Relaxed structures from a DFT study of one HF molecule in porous organosilicate glass (SiCOH) with two methyl groups to three Si (modelled as Si27C18O45H54)

They can include metastable forms, forms that only their symmetry keeps from distorting, and reference structures, such as a clean host or a free molecule. Many lattices were held, and may come from another functional. Learned potentials proposed many of the starting structures, and made any amorphous part.

A cell of the film with one added HF (18 C, 1 F, 55 H, 45 O and 27 Si atoms), relaxed in r2SCAN+rVV10:
146
Lattice="12.5733 0.129 0.0919 0.1428 13.7754 0.4231 0.101 0.4051 12.913" pbc="T T T"
Si 7.848 1.061 0.314
C 9.6 1.593 0.346
O 2.652 4.563 0.315
H 6.453 8.517 0.321
O 0.21 2.251 0.548
H 9.816 5.614 0.666
Si 1.908 5.904 0.815
O 0.537 8.839 0.83
O 6.903 2.26 0.88
O 0.311 5.598 0.986
Si 5.371 2.563 1.31
H 10.35 4.063 1.339
O 2.914 10.771 1.321
H 9.943 1.783 1.368
Si 11.573 8.74 1.4
O 6.198 11.428 1.373
C 10.168 5.114 1.575
O 2.257 1.131 1.712
H 5.683 4.945 1.724
O 7.771 13.542 1.684
Si 10.145 11.363 1.768
Si 0.77 1.719 1.958
O 11.017 10.054 2.135
O 4.837 1.266 2.169
Si 11.702 5.914 2.186
C 5.306 4.099 2.309
H 9.369 5.163 2.321
H 3.661 6.806 2.292
O 8.643 11.146 2.306
Si 7.329 12.125 2.322
C 2.611 6.519 2.402
O 11.475 7.511 2.435
O 10.822 12.642 2.462
Si 3.467 0.55 2.607
H 4.283 4.323 2.617
O 12.423 0.684 2.661
H 2.049 7.402 2.728
Si 3.07 11.238 2.854
O 3.731 12.732 2.898
O 0.848 2.927 3.031
H 8.098 2.795 3.068
H 5.909 4.011 3.216
H 2.544 5.767 3.195
H 5.073 9.896 3.321
O 1.571 11.305 3.491
O 12.188 5.32 3.625
Si 11.428 13.49 3.679
C 4.102 10.048 3.8
O 10.1 0.573 3.937
H 3.596 9.079 3.861
C 8.165 2.63 4.148
O 10.972 3.055 4.096
Si 12.402 3.807 4.141
C 6.824 12.339 4.075
O 3.168 0.935 4.174
H 5.944 12.973 4.183
H 7.386 1.91 4.421
Si 9.828 2.025 4.621
H 3.465 2.517 4.555
H 6.631 11.38 4.563
H 7.661 12.818 4.596
H 7.941 3.576 4.653
H 4.275 10.401 4.823
O 12.085 12.533 4.803
F 3.626 3.381 4.93
Si 0.933 11.649 4.95
O 0.432 3.698 5.539
H 12.588 9.574 5.544
Si 2.573 0.283 5.579
O 1.981 12.655 5.694
C 0.668 10.152 5.973
O 1.485 1.339 6.13
O 9.96 1.87 6.226
H 1.613 9.645 6.19
H 4.921 13.222 6.624
Si 0.878 2.71 6.76
H 0.195 10.41 6.927
H 4.438 0.981 7.011
H 9.188 12.967 7.104
C 4.14 13.802 7.129
H 10.233 4.846 7.173
H 3.006 3.757 7.316
H 10.848 12.686 7.624
O 12.111 2.433 7.679
Si 10.483 2.454 7.653
C 2.082 3.547 7.862
H 8.756 4.179 7.893
C 9.849 4.158 7.934
C 9.803 12.646 7.951
H 3.849 13.256 8.028
H 1.68 4.498 8.225
H 9.557 11.604 8.181
H 2.319 2.933 8.738
O 9.954 1.442 8.799
H 10.157 4.537 8.913
H 1.57 12.327 9.116
H 0.394 13.661 9.089
H 10.621 7.932 9.271
H 2.108 14.008 9.309
Si 9.516 13.711 9.424
C 1.314 13.296 9.558
H 5.107 1.462 9.677
O 7.928 13.797 9.761
H 12.521 3.695 9.938
H 4.514 4.178 9.961
H 4.786 13.523 10.088
H 3.344 5.482 10.223
C 5.13 0.53 10.252
C 10.361 7.787 10.324
H 9.275 7.871 10.422
H 10.655 6.772 10.608
C 4.105 4.864 10.709
O 10.298 13.123 10.724
H 11.147 3.1 10.875
C 12.129 3.576 10.951
H 4.913 5.525 11.038
O 10.776 10.533 10.955
Si 6.999 13.838 11.098
H 4.536 0.682 11.16
O 0.264 8.736 11.189
H 12.007 4.569 11.399
Si 11.207 9.019 11.381
Si 1.124 13.19 11.384
O 0.609 0.867 11.561
O 2.243 2.923 11.631
H 6.971 9.286 11.551
O 7.497 1.14 11.705
Si 10.939 11.992 11.653
O 7.071 12.362 11.787
Si 0.707 2.45 11.886
O 12.514 12.274 11.888
O 2.463 9.999 11.962
Si 3.4 3.947 12.136
O 2.489 12.645 12.083
O 4.729 11.285 12.238
Si 1.398 8.858 12.348
O 2.159 7.443 12.55
C 7.047 9.649 12.581
Si 3.173 11.292 12.638
H 9.831 2.918 12.684
Si 6.278 11.311 12.732
H 10.353 1.231 12.828
O 4.561 3.092 12.882
H 8.107 9.686 12.855
O 10.81 8.815 12.965
O 10.194 11.997 13.084

A cell of the film with one added HF (18 C, 1 F, 55 H, 45 O and 27 Si atoms), relaxed in r2SCAN+rVV10:
146
Lattice="12.5733 0.129 0.0919 0.1428 13.7754 0.4231 0.101 0.4051 12.913" pbc="T T T"
Si 7.778 1.085 0.297
C 9.531 1.623 0.319
O 2.585 4.603 0.3
H 6.396 8.506 0.42
O 0.142 2.329 0.507
H 9.826 5.558 0.632
O 6.832 2.31 0.811
Si 1.852 5.96 0.772
O 0.465 8.854 0.771
O 0.265 5.652 1.006
Si 5.285 2.543 1.238
H 9.888 1.786 1.34
O 2.844 10.604 1.332
H 10.321 4.066 1.442
Si 11.502 8.791 1.358
O 6.163 11.445 1.393
C 10.137 5.133 1.592
O 2.207 1.23 1.656
O 7.704 13.598 1.71
Si 10.105 11.442 1.758
Si 0.725 1.806 1.915
H 5.484 4.906 1.901
O 4.788 1.179 1.995
O 10.976 10.121 2.085
Si 11.652 5.976 2.195
H 3.662 6.883 2.166
H 9.308 5.247 2.298
C 2.604 6.641 2.309
O 8.613 11.221 2.317
Si 7.276 12.172 2.34
C 5.121 3.984 2.368
O 11.393 7.572 2.407
Si 3.403 0.536 2.502
O 10.799 12.706 2.463
O 12.383 0.775 2.636
H 4.067 4.131 2.624
H 2.082 7.562 2.59
O 3.589 12.724 2.685
H 8.228 2.983 2.814
Si 2.979 11.222 2.819
O 0.781 3.034 2.967
H 2.524 5.939 3.144
H 5.678 3.824 3.294
H 5.017 9.976 3.39
O 1.484 11.308 3.467
O 12.134 5.407 3.649
Si 11.409 13.569 3.667
O 10.08 0.661 3.921
C 8.177 2.779 3.886
C 4.041 10.136 3.856
H 3.561 9.16 3.985
O 3.171 0.844 4.072
H 7.366 2.063 4.056
Si 12.407 3.896 4.146
C 6.735 12.364 4.084
H 5.775 12.877 4.169
O 10.991 3.123 4.25
H 7.917 3.711 4.4
Si 9.753 2.122 4.54
H 6.66 11.397 4.588
H 7.483 12.962 4.618
O 12.068 12.631 4.802
H 4.201 10.567 4.85
Si 0.888 11.685 4.937
Si 2.588 0.286 5.488
O 0.55 3.783 5.497
H 12.44 9.651 5.521
O 1.976 12.64 5.682
O 1.478 1.35 6.006
C 0.557 10.193 5.951
O 9.605 1.961 6.172
H 1.48 9.641 6.155
H 8.047 1.428 6.444
F 7.144 1.126 6.498
H 4.924 13.255 6.622
Si 0.825 2.67 6.667
H 4.425 1.021 6.956
H 12.681 10.593 7.004
H 10.133 4.879 7.09
C 4.122 13.841 7.085
H 9.13 12.846 7.151
O 11.96 2.358 7.383
H 2.9 3.652 7.469
Si 10.352 2.482 7.556
H 10.843 12.742 7.581
C 1.932 3.418 7.926
C 9.837 4.21 7.906
H 8.749 4.268 8.018
C 9.824 12.625 7.968
H 3.801 13.317 7.987
H 1.52 4.355 8.314
H 9.686 11.577 8.254
O 9.853 1.474 8.711
H 2.114 2.754 8.776
H 10.293 4.58 8.829
H 0.449 13.669 9.138
H 10.482 8.07 9.221
H 1.597 12.313 9.188
Si 9.509 13.716 9.414
H 2.172 13.977 9.388
H 5.107 1.377 9.594
C 1.355 13.288 9.625
H 12.413 3.489 9.831
O 7.938 13.723 9.794
H 4.389 4.309 9.895
H 4.786 13.44 10.039
C 5.111 0.464 10.198
H 3.203 5.588 10.216
C 10.228 7.906 10.272
H 9.145 8.013 10.382
H 10.499 6.878 10.53
C 3.987 4.972 10.668
O 10.372 13.238 10.712
H 11.061 2.983 10.85
C 12.038 3.473 10.858
H 4.79 5.641 10.993
O 10.705 10.626 10.953
H 4.495 0.638 11.087
Si 6.969 13.783 11.096
H 11.913 4.509 11.194
O 12.736 8.912 11.222
Si 11.11 9.096 11.347
Si 1.129 13.187 11.448
O 0.615 0.867 11.617
O 2.164 2.995 11.578
H 6.914 9.225 11.641
O 7.438 1.104 11.701
Si 10.921 12.072 11.663
O 7.029 12.314 11.8
Si 0.652 2.466 11.86
O 2.393 10.008 11.897
O 12.502 12.281 11.934
Si 3.324 4.013 12.09
O 2.473 12.636 12.181
Si 1.31 8.881 12.279
O 4.688 11.234 12.275
O 2.056 7.453 12.462
H 9.756 2.962 12.679
C 6.997 9.616 12.66
Si 3.129 11.239 12.661
H 10.278 1.27 12.777
O 4.507 3.16 12.8
Si 6.237 11.286 12.769
O 10.725 8.87 12.931
H 8.057 9.647 12.932
O 10.14 12.108 13.076

A cell of the film with one added HF (18 C, 1 F, 55 H, 45 O and 27 Si atoms), relaxed in r2SCAN+rVV10:
146
Lattice="13.3844 -0.1208 0.0651 -0.1024 13.5384 -0.6705 0.1121 -0.6492 11.4552" pbc="T T T"
C 0.907 7.92 0.203
C 7.538 11.938 0.169
O 10.365 12.139 0.193
H 11.339 5.353 0.292
H 0.499 6.907 0.291
H 7.544 10.856 0.339
H 2.723 0.25 0.381
O 6.091 4.775 0.373
Si 8.503 2 0.526
H 0.131 8.636 0.488
Si 11.828 11.516 0.512
H 1.839 12.399 0.459
H 6.614 12.342 0.593
C 2.607 13.162 0.609
H 3.577 12.662 0.674
O 12.239 1.328 0.767
O 5.077 1.605 0.895
H 1.731 7.999 0.913
Si 9.023 12.717 0.925
O 12.696 12.618 1.345
O 9.105 0.799 1.417
O 11.723 10.17 1.391
O 7.881 3.147 1.479
H 1.763 10.478 1.537
Si 6.711 4.257 1.789
Si 12.743 0.708 2.169
H 8.204 6.145 2.18
H 2.837 9.257 2.225
H 11.022 7.358 2.432
C 2.293 10.179 2.445
O 0.838 1.375 2.466
Si 4.977 1.985 2.474
H 9.569 8.362 2.525
O 9.097 12.365 2.504
O 5.522 3.514 2.64
Si 2.3 0.695 2.716
C 7.411 5.65 2.749
H 3.031 10.956 2.666
O 3.408 1.881 2.899
Si 11.571 9.689 2.95
H 6.642 6.394 2.977
C 10.542 8.168 2.99
H 7.041 0.83 3.169
O 11.698 1.138 3.319
H 5.616 -0.184 3.485
C 5.998 0.843 3.502
O 13.052 9.384 3.531
H 7.843 5.304 3.692
O 10.886 10.897 3.798
Si 1.162 9.966 3.889
H 2.052 5.382 4.011
H 10.361 7.813 4.009
Si 9.718 12.02 3.968
O 2.219 -0.126 4.128
H 4.738 8.361 4.132
H 5.995 1.185 4.542
H 3.516 4.524 4.508
H 4.647 10.055 4.637
Si 1.092 12.958 4.634
H 7.931 10.509 4.713
O 1.073 11.353 4.734
H 1.921 3.807 4.788
C 2.483 4.746 4.793
Si 11.773 0.762 4.912
O 1.756 8.826 4.888
C 4.616 9.022 4.996
O 13.1 -0.157 5.079
C 8.389 11.429 5.088
H 7.602 12.184 5.18
O 10.485 -0.169 5.269
H 12.234 7.565 5.543
H 12.643 2.927 5.593
H 3.443 2.434 5.729
H 5.475 8.868 5.657
Si 3.042 8.622 5.867
C 11.854 2.26 5.96
H 10.918 2.826 5.967
H 4.201 11.985 6.008
H 4.445 1.044 6.133
H 8.785 11.229 6.09
F 9.993 5.479 6.227
O 3.077 7.076 6.332
Si 2.361 5.619 6.4
H 5.605 12.952 6.504
C 3.838 1.847 6.561
C 12.339 7.914 6.574
H 12.962 8.813 6.562
O 1.686 -0.008 6.72
O 0.785 5.818 6.77
C 4.918 12.159 6.817
H 10.639 5.482 6.929
H 11.344 8.18 6.944
H 5.502 11.243 6.949
H 12.111 1.995 6.991
H 4.483 2.494 7.161
O 2.859 9.555 7.178
H 11.714 11.991 7.194
H 9.734 0.791 7.404
Si 2.502 1.099 7.577
O 3.109 4.809 7.606
Si 13.076 6.601 7.62
H 11.211 10.388 7.757
O 1.431 2.207 8.11
O 11.833 5.595 8.074
C 11.505 11.389 8.085
H 8.351 1.58 8.188
H 7.504 3.95 8.277
C 9.254 0.987 8.367
O 0.819 10.713 8.352
Si 4.074 12.621 8.39
Si 2.318 10.146 8.574
H 10.657 11.839 8.611
H 8.937 0.029 8.791
O 3.125 0.31 8.859
O 0.377 7.327 8.901
O 10.736 3.353 8.969
O 3.313 11.335 9.035
Si 3.295 4.983 9.209
Si 12.976 11.312 9.183
C 7.53 4.264 9.325
Si 11.805 4.523 9.325
H 7.656 5.352 9.332
O 13.304 3.915 9.384
Si 10.379 1.861 9.522
Si 1.138 2.994 9.495
O 2.794 6.452 9.63
O 0.08 12.92 9.581
O 11.791 1.065 9.678
O 4.824 4.791 9.652
O 2.27 9.004 9.721
H 8.416 3.83 9.791
Si 1.618 7.527 9.945
O 2.433 3.831 9.963
O 5.293 -0.403 10.12
O 5.553 2.267 10.056
Si 5.996 3.839 10.236
H 7.617 11.464 10.545
O 0.757 1.92 10.639
O 12.654 10.491 10.566
Si 12.962 0.695 10.727
H 10.226 5.589 10.832
Si 5.846 0.897 10.882
C 11.296 5.358 10.883
O 7.453 0.73 11.03
O 9.733 2.008 11.015
H 11.836 6.293 11.047

A cell of the film with one added HF (18 C, 1 F, 55 H, 45 O and 27 Si atoms), relaxed in r2SCAN+rVV10:
146
Lattice="13.3844 -0.1208 0.0651 -0.1024 13.5384 -0.6705 0.1121 -0.6492 11.4552" pbc="T T T"
H 11.718 6.788 -0.247
H 0.509 6.874 0.233
C 0.92 7.887 0.169
C 7.524 11.966 0.212
O 10.352 12.17 0.193
H 11.269 5.159 0.32
H 2.76 0.22 0.368
O 6.017 4.836 0.352
H 7.534 10.889 0.406
H 1.869 12.371 0.446
Si 8.509 2.011 0.503
H 0.139 8.599 0.453
Si 11.802 11.522 0.521
H 6.606 12.379 0.645
C 2.639 13.133 0.597
H 3.607 12.629 0.664
O 12.26 1.311 0.759
O 5.128 1.571 0.9
H 1.733 7.951 0.895
Si 9.017 12.754 0.936
O 9.11 0.839 1.443
O 7.804 3.162 1.38
O 11.673 10.179 1.398
O 12.672 12.61 1.381
H 1.735 10.459 1.527
Si 6.674 4.287 1.741
H 8.214 6.135 2.111
Si 12.78 0.698 2.151
H 2.795 9.231 2.222
C 2.263 10.162 2.437
O 0.873 1.348 2.451
Si 5.006 1.993 2.467
H 10.935 7.372 2.488
H 9.51 8.418 2.549
O 9.114 12.404 2.516
F 10.47 3.415 2.636
O 5.5 3.542 2.61
Si 2.34 0.67 2.701
C 7.429 5.652 2.7
H 3.012 10.931 2.651
H 10.884 2.582 2.838
O 3.437 1.86 2.882
H 6.688 6.408 2.977
C 10.476 8.21 3.022
Si 11.54 9.705 2.959
H 7.094 0.918 3.209
O 11.731 1.207 3.296
H 5.699 -0.138 3.522
C 6.047 0.902 3.53
O 13.023 9.379 3.521
H 7.892 5.265 3.612
O 10.893 10.931 3.816
Si 1.131 9.966 3.881
H 1.97 5.354 3.985
H 10.284 7.89 4.05
Si 9.737 12.065 3.977
O 2.255 -0.146 4.116
H 4.7 8.342 4.115
H 3.451 4.523 4.477
H 6.018 1.258 4.564
H 4.624 10.033 4.634
Si 1.11 12.965 4.614
O 1.032 11.364 4.709
H 1.871 3.782 4.773
C 2.417 4.731 4.768
H 7.921 10.606 4.754
Si 11.811 0.811 4.908
O 1.721 8.841 4.895
O 13.14 -0.098 5.028
C 4.585 8.998 4.985
C 8.413 11.513 5.121
O 10.524 -0.116 5.249
H 7.65 12.291 5.226
H 12.65 3.002 5.554
H 12.204 7.562 5.555
H 5.443 8.833 5.644
H 3.437 2.456 5.734
C 11.885 2.318 5.937
Si 3.011 8.608 5.862
H 10.935 2.859 5.96
H 4.208 11.98 5.995
H 4.433 1.053 6.109
H 8.821 11.303 6.115
O 3.024 7.058 6.308
Si 2.294 5.607 6.375
H 5.608 12.957 6.484
C 3.834 1.853 6.553
C 12.304 7.916 6.585
H 12.922 8.818 6.566
O 1.695 -0.012 6.706
O 0.722 5.806 6.747
C 4.928 12.16 6.8
H 5.518 11.248 6.931
H 12.161 2.067 6.966
H 11.309 8.18 6.955
H 4.488 2.488 7.158
O 2.86 9.536 7.18
H 11.753 11.952 7.181
H 9.746 0.791 7.38
Si 2.504 1.097 7.571
O 3.052 4.793 7.573
Si 13.043 6.604 7.637
H 11.216 10.372 7.78
O 1.423 2.192 8.107
C 11.526 11.375 8.085
H 8.358 1.542 8.192
O 11.832 5.646 8.175
H 7.572 3.915 8.318
C 9.275 0.965 8.351
O 0.831 10.685 8.382
Si 4.086 12.618 8.377
Si 2.338 10.13 8.583
H 10.684 11.855 8.595
H 8.98 -0.003 8.768
O 3.136 0.306 8.847
O 0.444 7.371 8.848
O 10.749 3.335 8.938
O 3.327 11.332 9.02
Si 3.293 4.967 9.168
Si 12.989 11.3 9.194
Si 11.796 4.518 9.344
H 7.677 5.346 9.345
O 13.3 3.898 9.39
C 7.56 4.256 9.357
Si 10.395 1.852 9.503
Si 1.137 2.99 9.491
O 4.836 4.747 9.548
O 2.833 6.441 9.614
O 0.1 12.909 9.579
O 11.806 1.048 9.667
O 2.326 9 9.741
O 2.441 3.822 9.947
H 8.432 3.84 9.866
Si 1.656 7.521 9.923
O 5.304 -0.411 10.11
O 5.591 2.253 10.073
Si 5.995 3.839 10.219
O 0.775 1.907 10.636
O 12.647 10.502 10.586
H 7.585 11.472 10.586
Si 12.979 0.686 10.713
Si 5.885 0.872 10.879
H 10.211 5.502 10.9
O 7.49 0.677 11.003
O 9.748 1.997 10.994
C 11.272 5.233 10.958

A cell of the film with one added HF (18 C, 1 F, 55 H, 45 O and 27 Si atoms), relaxed in r2SCAN+rVV10:
146
Lattice="13.3844 -0.1208 0.0651 -0.1024 13.5384 -0.6705 0.1121 -0.6492 11.4552" pbc="T T T"
H 11.716 6.846 -0.21
F 4.322 10.076 -0.008
C 7.519 11.929 0.125
C 0.947 7.954 0.199
O 10.35 12.116 0.179
H 0.534 6.942 0.268
H 7.51 10.847 0.288
H 2.741 0.215 0.377
O 6.103 4.764 0.363
H 11.337 5.208 0.376
H 1.803 12.388 0.444
Si 8.521 1.998 0.503
H 0.171 8.671 0.482
Si 11.815 11.513 0.518
H 6.587 12.329 0.537
C 2.595 13.126 0.603
H 3.544 12.588 0.679
O 12.251 1.331 0.753
O 5.079 1.592 0.846
H 1.766 8.02 0.918
Si 8.998 12.699 0.893
O 9.101 0.784 1.389
O 11.721 10.172 1.406
O 12.669 12.624 1.35
O 7.902 3.142 1.464
H 1.724 10.509 1.572
Si 6.717 4.234 1.776
Si 12.742 0.715 2.161
H 8.212 6.115 2.208
H 2.806 9.281 2.226
Si 4.982 1.949 2.432
O 0.843 1.367 2.454
H 11.053 7.35 2.477
H 9.586 8.339 2.514
C 2.266 10.199 2.469
O 9.065 12.357 2.477
O 5.534 3.476 2.617
Si 2.299 0.673 2.702
C 7.393 5.63 2.75
H 3.018 10.967 2.674
H 5.531 13.296 2.709
O 3.417 1.852 2.866
H 6.621 6.381 2.943
C 10.55 8.167 3.004
Si 11.558 9.703 2.965
H 7.049 0.8 3.129
O 11.705 1.167 3.312
C 6 0.789 3.442
O 13.032 9.426 3.574
H 7.783 5.284 3.712
O 10.836 10.897 3.8
Si 1.153 9.986 3.921
Si 9.678 12.032 3.946
H 1.938 5.344 4.048
H 10.352 7.84 4.029
O 2.208 -0.126 4.128
H 4.714 8.37 4.107
H 5.97 1.094 4.493
H 3.421 4.497 4.501
H 4.636 10.052 4.645
Si 1.079 12.969 4.634
H 7.857 10.564 4.695
H 1.84 3.777 4.847
C 2.399 4.718 4.821
O 1.095 11.366 4.786
Si 11.767 0.75 4.895
O 1.734 8.831 4.909
O 13.073 -0.202 5.043
C 4.602 9.013 4.986
C 8.34 11.471 5.071
O 10.456 -0.154 5.231
H 7.573 12.246 5.164
H 12.665 2.896 5.614
H 12.255 7.551 5.563
H 5.463 8.842 5.639
H 3.437 2.469 5.706
Si 3.034 8.604 5.862
C 11.884 2.22 5.982
H 10.95 2.786 6.035
H 4.166 11.994 5.957
H 4.41 1.054 6.084
H 8.733 11.263 6.072
O 3.07 7.054 6.308
Si 2.329 5.612 6.421
H 5.58 12.965 6.417
C 3.828 1.866 6.527
C 12.329 7.922 6.589
H 12.928 8.836 6.565
O 1.634 0.063 6.708
O 0.769 5.832 6.832
C 4.899 12.175 6.75
H 11.322 8.172 6.937
H 5.486 11.261 6.88
H 12.167 1.927 6.998
H 4.496 2.494 7.125
O 2.871 9.518 7.193
H 11.765 11.951 7.178
H 9.775 0.814 7.392
Si 2.492 1.14 7.56
O 3.108 4.814 7.618
Si 13.076 6.648 7.679
H 11.223 10.374 7.779
O 1.451 2.26 8.122
C 11.535 11.377 8.083
H 8.392 1.594 8.187
O 11.874 5.696 8.243
H 7.521 3.97 8.272
Si 4.089 12.649 8.337
C 9.3 1.007 8.358
O 0.838 10.678 8.391
Si 2.353 10.159 8.569
H 10.694 11.858 8.59
H 8.987 0.046 8.781
O 3.129 0.329 8.822
O 0.471 7.475 8.868
O 10.775 3.377 8.983
O 3.337 11.363 8.996
Si 3.318 4.998 9.216
Si 12.992 11.301 9.198
C 7.556 4.274 9.322
H 7.688 5.362 9.344
Si 11.825 4.553 9.398
Si 10.423 1.879 9.518
Si 1.163 3.016 9.527
O 13.325 3.931 9.461
O 4.854 4.811 9.636
O 2.834 6.477 9.633
O 0.102 12.911 9.581
O 11.835 1.077 9.664
H 8.44 3.828 9.78
O 2.398 9.048 9.777
O 5.325 -0.38 10.047
O 5.564 2.282 10.024
O 2.462 3.855 9.992
Si 1.676 7.565 9.951
Si 6.015 3.849 10.223
H 7.607 11.458 10.501
O 0.806 1.903 10.645
O 12.66 10.488 10.581
Si 12.995 0.694 10.721
Si 5.863 0.907 10.839
H 3.714 9.332 10.835
O 7.469 0.753 10.992
O 9.767 2.002 11.011
C 11.296 5.27 11.012
H 10.226 5.501 10.971

A cell of the film with one added HF (18 C, 1 F, 55 H, 45 O and 27 Si atoms), relaxed in r2SCAN+rVV10:
146
Lattice="13.3844 -0.1208 0.0651 -0.1024 13.5384 -0.6705 0.1121 -0.6492 11.4552" pbc="T T T"
H 0.529 6.867 0.233
C 0.966 7.87 0.18
C 7.509 11.96 0.205
O 10.336 12.199 0.197
H 11.308 5.279 0.289
H 2.727 0.216 0.366
H 7.527 10.881 0.39
H 1.833 12.367 0.437
Si 8.489 2.006 0.475
O 5.898 4.856 0.462
H 0.218 8.594 0.518
Si 11.791 11.542 0.499
H 6.586 12.36 0.636
C 2.605 13.125 0.592
H 3.571 12.618 0.659
O 12.254 1.345 0.757
H 4.92 6.181 0.929
H 1.817 7.885 0.864
Si 8.993 12.758 0.94
O 5.171 1.502 0.953
O 7.818 3.208 1.334
F 4.453 6.916 1.312
O 12.683 12.626 1.33
O 9.046 0.846 1.446
O 11.667 10.2 1.381
H 1.743 10.441 1.516
Si 6.656 4.253 1.808
Si 12.752 0.716 2.157
H 8.137 6.155 2.188
H 2.804 9.207 2.203
H 10.968 7.387 2.426
C 2.272 10.137 2.423
O 0.855 1.359 2.456
Si 5.008 1.911 2.52
H 9.523 8.405 2.526
O 9.081 12.407 2.519
H 3.022 10.904 2.64
Si 2.305 0.654 2.703
O 5.538 3.449 2.679
C 7.368 5.637 2.769
O 3.43 1.823 2.895
Si 11.54 9.716 2.939
H 6.59 6.36 3.032
C 10.497 8.203 2.985
H 7.067 0.796 3.266
O 11.715 1.159 3.313
O 13.021 9.396 3.507
H 5.654 -0.232 3.579
C 6.02 0.801 3.588
H 7.83 5.272 3.691
O 10.862 10.918 3.801
Si 1.143 9.943 3.869
H 2.047 5.399 3.977
H 10.324 7.861 4.009
Si 9.708 12.053 3.977
O 2.222 -0.163 4.115
H 4.679 8.388 4.069
H 3.497 4.525 4.477
H 5.998 1.157 4.622
H 4.597 10.071 4.608
Si 1.09 12.929 4.618
H 1.894 3.818 4.744
H 7.89 10.58 4.725
O 1.075 11.326 4.727
C 2.464 4.753 4.758
Si 11.797 0.762 4.901
O 1.716 8.799 4.874
C 4.574 9.032 4.949
O 13.099 -0.192 5.042
C 8.38 11.481 5.108
H 7.616 12.256 5.221
O 10.49 -0.138 5.266
H 12.27 7.579 5.527
H 12.712 2.909 5.606
H 5.444 8.87 5.594
H 3.409 2.44 5.703
Si 3.016 8.614 5.84
C 11.924 2.242 5.972
H 10.994 2.815 6.016
H 4.213 11.988 5.988
H 4.397 1.031 6.077
H 8.785 11.257 6.1
O 3.077 7.069 6.307
Si 2.35 5.617 6.371
C 3.809 1.839 6.521
H 5.604 12.972 6.487
C 12.348 7.918 6.564
H 12.959 8.824 6.569
O 1.665 -0.016 6.703
O 0.783 5.814 6.766
C 4.925 12.172 6.799
H 11.344 8.171 6.919
H 5.517 11.262 6.934
H 12.196 1.954 6.993
H 4.472 2.474 7.117
O 2.837 9.545 7.155
H 11.756 12.016 7.158
H 9.759 0.798 7.375
Si 2.482 1.096 7.552
O 3.121 4.793 7.56
Si 13.071 6.602 7.623
H 11.225 10.416 7.705
C 11.521 11.414 8.043
O 1.416 2.204 8.091
O 11.85 5.625 8.11
H 8.37 1.556 8.18
C 9.285 0.977 8.344
O 0.81 10.697 8.362
Si 4.064 12.624 8.366
H 7.624 3.921 8.495
Si 2.315 10.136 8.56
H 10.667 11.871 8.553
H 8.984 0.01 8.76
O 3.121 0.315 8.831
O 0.412 7.363 8.871
O 10.73 3.358 8.951
O 3.306 11.336 9.001
Si 3.295 4.982 9.161
Si 12.968 11.315 9.172
Si 11.799 4.536 9.314
O 13.29 3.895 9.394
Si 10.404 1.862 9.498
Si 1.135 2.993 9.48
C 7.559 4.251 9.536
H 7.674 5.341 9.54
O 4.83 4.775 9.612
O 2.821 6.457 9.568
O 0.086 12.915 9.581
O 11.82 1.074 9.66
O 2.302 9.009 9.719
O 2.437 3.835 9.926
Si 1.648 7.527 9.921
O 5.271 -0.404 10.114
H 8.404 3.829 10.083
O 5.523 2.267 10.166
Si 5.946 3.839 10.302
O 12.598 10.505 10.549
O 0.79 1.908 10.628
H 7.573 11.47 10.579
Si 12.983 0.698 10.718
Si 5.857 0.856 10.905
C 11.29 5.319 10.902
H 10.228 5.585 10.852
O 7.472 0.702 10.962
O 9.755 1.982 10.996
H 11.854 6.234 11.106
